Relaxed crystal structures

Na2TiTe3 (C2/m), relaxed in r2SCAN+rVV10:
{"group": "C2/m", "cell": {"a": 7.279, "b": 12.637, "c": 7.68, "beta": 108.63}, "sites": [["Na", "2a", 0, 0, 0], ["Na", "2d", 0, 0.5, 0.5], ["Na", "4g", 0, 0.351, 0], ["Ti", "4h", 0, 0.1725, 0.5], ["Te", "4i", 0.2034, 0, 0.7112], ["Te", "8j", 0.2404, 0.1847, 0.2774]]}

Cu2CdGeTe4 (I-42m), relaxed in r2SCAN+rVV10:
{"group": "I-42m", "cell": {"a": 6.15, "c": 11.937}, "sites": [["Cu", "4d", 0, 0.5, 0.25], ["Cd", "2a", 0, 0, 0], ["Ge", "2b", 0, 0, 0.5], ["Te", "8i", 0.2361, 0.2361, 0.3621]]}

HoScTe (P4/nmm), relaxed in r2SCAN+rVV10:
{"group": "P4/nmm", "origin": 2, "cell": {"a": 4.2, "c": 8.355}, "sites": [["Ho", "2c", 0.25, 0.25, 0.3651], ["Sc", "2a", 0.75, 0.25, 0], ["Te", "2c", 0.25, 0.25, 0.7395]]}

Sc2Te (P4/nmm), relaxed in r2SCAN+rVV10:
{"group": "P4/nmm", "origin": 2, "cell": {"a": 4.105, "c": 8.043}, "sites": [["Sc", "2c", 0.25, 0.25, 0.3637], ["Sc", "2a", 0.75, 0.25, 0], ["Te", "2c", 0.25, 0.25, 0.7277]]}
